Relaxed surfaces of TaMnPt2 (P4/mmm)

Miller indices refer to the conventional cell with roughly a = 2.8 Å, c = 7.7 Å. A slab's termination, or an adsorbate's site, needn't be the most stable one. Unless it was free, the lattice is the bulk crystal's, which may come from another functional.

A (102) slab (10 Mn, 20 Pt and 10 Ta atoms), relaxed in r2SCAN:
40
Lattice="5.6497 0 0 0 9.59 0 0 0 24.0833" pbc="T T F"
Mn 0 1.93 7.375
Mn 2.825 1.93 7.375
Pt 1.412 9.15 7.438
Pt 4.237 9.15 7.438
Pt 1.412 4.404 7.481
Pt 4.237 4.404 7.481
Ta 0 6.794 7.546
Ta 2.825 6.794 7.546
Pt 1.412 2.247 9.687
Pt 4.237 2.247 9.687
Mn 0 9.454 9.654
Mn 2.825 9.454 9.654
Ta 0 4.64 9.806
Ta 2.825 4.64 9.806
Pt 1.412 7.045 9.841
Pt 4.237 7.045 9.841
Pt 1.412 0.504 11.946
Pt 4.237 0.504 11.946
Ta 0 2.933 12.042
Ta 2.825 2.933 12.042
Mn 0 7.728 12.042
Mn 2.825 7.728 12.042
Pt 1.412 5.362 12.137
Pt 4.237 5.362 12.137
Pt 1.412 8.411 14.242
Pt 4.237 8.411 14.242
Ta 0 1.226 14.278
Ta 2.825 1.226 14.278
Pt 1.412 3.62 14.397
Pt 4.237 3.62 14.397
Mn 0 6.002 14.429
Mn 2.825 6.002 14.429
Ta 0 8.662 16.537
Ta 2.825 8.662 16.537
Pt 1.412 1.463 16.603
Pt 4.237 1.463 16.603
Pt 1.412 6.306 16.645
Pt 4.237 6.306 16.645
Mn 0 3.937 16.708
Mn 2.825 3.937 16.708

A (001) slab (4 Mn, 8 Pt and 4 Ta atoms), relaxed in r2SCAN with the first 8 atoms held:
16
Lattice="3.9949 0 0 0 3.9949 0 0 0 28.5058" pbc="T T F"
Ta 0 0 11.325
Ta 1.997 1.997 11.325
Pt 1.997 0 13.307
Pt 0 1.997 13.307
Mn 0 0 15.199
Mn 1.997 1.997 15.199
Pt 1.997 0 17.091
Pt 0 1.997 17.091
Mn 0 0 7.493
Mn 1.997 1.997 7.493
Pt 1.997 0 9.31
Pt 0 1.997 9.31
Ta 0 0 19.068
Ta 1.997 1.997 19.068
Pt 1.997 0 20.926
Pt 0 1.997 20.926

A (103) slab (24 Mn, 48 Pt and 24 Ta atoms), relaxed in r2SCAN:
96
Lattice="5.6497 0 0 0 22.9666 0 0 0 26.3375" pbc="T T F"
Mn 0 3.314 7.577
Mn 2.825 3.314 7.577
Pt 1.412 17.04 7.936
Pt 4.237 17.04 7.936
Pt 1.412 5.534 8.018
Pt 4.237 5.534 8.018
Ta 0 19.254 8.486
Ta 2.825 19.254 8.486
Ta 0 7.771 8.604
Ta 2.825 7.771 8.604
Pt 1.412 21.505 8.921
Pt 4.237 21.505 8.921
Pt 1.412 10.034 9.062
Pt 4.237 10.034 9.062
Mn 0 0.759 9.168
Mn 2.825 0.759 9.168
Mn 0 12.26 9.241
Mn 2.825 12.26 9.241
Pt 1.412 2.965 9.818
Pt 4.237 2.965 9.818
Pt 1.412 14.468 9.866
Pt 4.237 14.468 9.866
Ta 0 16.75 10.236
Ta 2.825 16.75 10.236
Ta 0 5.312 10.384
Ta 2.825 5.312 10.384
Pt 1.412 19.099 10.799
Pt 4.237 19.099 10.799
Pt 1.412 7.637 10.936
Pt 4.237 7.637 10.936
Mn 0 21.477 11.171
Mn 2.825 21.477 11.171
Mn 0 9.978 11.305
Mn 2.825 9.978 11.305
Pt 1.412 0.815 11.637
Pt 4.237 0.815 11.637
Pt 1.412 12.263 11.683
Pt 4.237 12.263 11.683
Ta 0 14.629 12.241
Ta 2.825 14.629 12.241
Ta 0 3.172 12.271
Ta 2.825 3.172 12.271
Pt 1.412 17.011 12.683
Pt 4.237 17.011 12.683
Pt 1.412 5.523 12.81
Pt 4.237 5.523 12.81
Mn 0 19.328 13.1
Mn 2.825 19.328 13.1
Mn 0 7.843 13.237
Mn 2.825 7.843 13.237
Pt 1.412 21.648 13.527
Pt 4.237 21.648 13.527
Pt 1.412 10.159 13.655
Pt 4.237 10.159 13.655
Ta 0 1.032 14.067
Ta 2.825 1.032 14.067
Ta 0 12.542 14.096
Ta 2.825 12.542 14.096
Pt 1.412 3.389 14.701
Pt 4.237 3.389 14.701
Pt 1.412 14.908 14.654
Pt 4.237 14.908 14.654
Mn 0 17.192 15.033
Mn 2.825 17.192 15.033
Mn 0 5.694 15.166
Mn 2.825 5.694 15.166
Pt 1.412 19.534 15.402
Pt 4.237 19.534 15.402
Pt 1.412 8.072 15.538
Pt 4.237 8.072 15.538
Ta 0 21.859 15.953
Ta 2.825 21.859 15.953
Ta 0 10.421 16.101
Ta 2.825 10.421 16.101
Pt 1.412 1.239 16.519
Pt 4.237 1.239 16.519
Pt 1.412 12.702 16.472
Pt 4.237 12.702 16.472
Mn 0 14.911 17.097
Mn 2.825 14.911 17.097
Mn 0 3.445 17.17
Mn 2.825 3.445 17.17
Pt 1.412 17.137 17.275
Pt 4.237 17.137 17.275
Pt 1.412 5.665 17.416
Pt 4.237 5.665 17.416
Ta 0 19.4 17.734
Ta 2.825 19.4 17.734
Ta 0 7.916 17.852
Ta 2.825 7.916 17.852
Pt 1.412 21.637 18.32
Pt 4.237 21.637 18.32
Pt 1.412 10.131 18.401
Pt 4.237 10.131 18.401
Mn 0 0.89 18.761
Mn 2.825 0.89 18.761

A (101) slab (16 Mn, 32 Pt and 16 Ta atoms), relaxed in r2SCAN:
64
Lattice="5.6497 0 0 0 16.4958 0 0 0 25.516" pbc="T T F"
Ta 0 0.032 7.528
Ta 2.825 0.032 7.528
Pt 1.412 6.072 8.059
Pt 4.237 6.072 8.059
Pt 1.412 14.303 8.093
Pt 4.237 14.303 8.093
Mn 0 11.952 8.636
Mn 2.825 11.952 8.636
Mn 0 3.861 8.785
Mn 2.825 3.861 8.785
Pt 1.412 1.557 9.276
Pt 4.237 1.557 9.276
Pt 1.412 9.787 9.509
Pt 4.237 9.787 9.509
Ta 0 7.413 9.898
Ta 2.825 7.413 9.898
Ta 0 15.639 10.036
Ta 2.825 15.639 10.036
Pt 1.412 13.176 10.7
Pt 4.237 13.176 10.7
Pt 1.412 5.123 10.834
Pt 4.237 5.123 10.834
Mn 0 2.746 11.376
Mn 2.825 2.746 11.376
Mn 0 10.935 11.456
Mn 2.825 10.935 11.456
Pt 1.412 0.482 12.068
Pt 4.237 0.482 12.068
Pt 1.412 8.542 12.063
Pt 4.237 8.542 12.063
Ta 0 14.584 12.626
Ta 2.825 14.584 12.626
Ta 0 6.29 12.89
Ta 2.825 6.29 12.89
Pt 1.412 3.896 13.448
Pt 4.237 3.896 13.448
Pt 1.412 12.332 13.453
Pt 4.237 12.332 13.453
Mn 0 1.632 14.14
Mn 2.825 1.632 14.14
Mn 0 9.939 14.06
Mn 2.825 9.939 14.06
Pt 1.412 15.75 14.682
Pt 4.237 15.75 14.682
Pt 1.412 7.698 14.816
Pt 4.237 7.698 14.816
Ta 0 5.235 15.48
Ta 2.825 5.235 15.48
Ta 0 13.461 15.618
Ta 2.825 13.461 15.618
Pt 1.412 11.086 16.007
Pt 4.237 11.086 16.007
Pt 1.412 2.821 16.24
Pt 4.237 2.821 16.24
Mn 0 0.517 16.731
Mn 2.825 0.517 16.731
Mn 0 8.922 16.88
Mn 2.825 8.922 16.88
Pt 1.412 6.571 17.423
Pt 4.237 6.571 17.423
Pt 1.412 14.802 17.457
Pt 4.237 14.802 17.457
Ta 0 4.346 17.988
Ta 2.825 4.346 17.988
